Relaxed crystal structures

CaOs2P2 (I4/mmm), relaxed in r2SCAN:
{"group": "I4/mmm", "cell": {"a": 4.083, "c": 9.737}, "sites": [["Ca", "2a", 0, 0, 0], ["Os", "4d", 0, 0.5, 0.25], ["P", "4e", 0, 0, 0.3667]]}

Li2CaSi2 (I4/mmm), relaxed in r2SCAN:
{"group": "I4/mmm", "cell": {"a": 4.135, "c": 11.462}, "sites": [["Ca", "2a", 0, 0, 0], ["Li", "4d", 0, 0.5, 0.25], ["Si", "4e", 0, 0, 0.4015]]}

Li2CaP2 (I4/mmm), relaxed in r2SCAN:
{"group": "I4/mmm", "cell": {"a": 4.06, "c": 10.396}, "sites": [["Ca", "2a", 0, 0, 0], ["Li", "4d", 0, 0.5, 0.25], ["P", "4e", 0, 0, 0.3913]]}

Li2CaIr2 (I4/mmm), relaxed in r2SCAN:
{"group": "I4/mmm", "cell": {"a": 4.347, "c": 9.319}, "sites": [["Ca", "2a", 0, 0, 0], ["Li", "4d", 0, 0.5, 0.25], ["Ir", "4e", 0, 0, 0.3726]]}

Li2CaPt2 (I4/mmm), relaxed in r2SCAN:
{"group": "I4/mmm", "cell": {"a": 3.891, "c": 11.938}, "sites": [["Ca", "2a", 0, 0, 0], ["Li", "4d", 0, 0.5, 0.25], ["Pt", "4e", 0, 0, 0.3897]]}
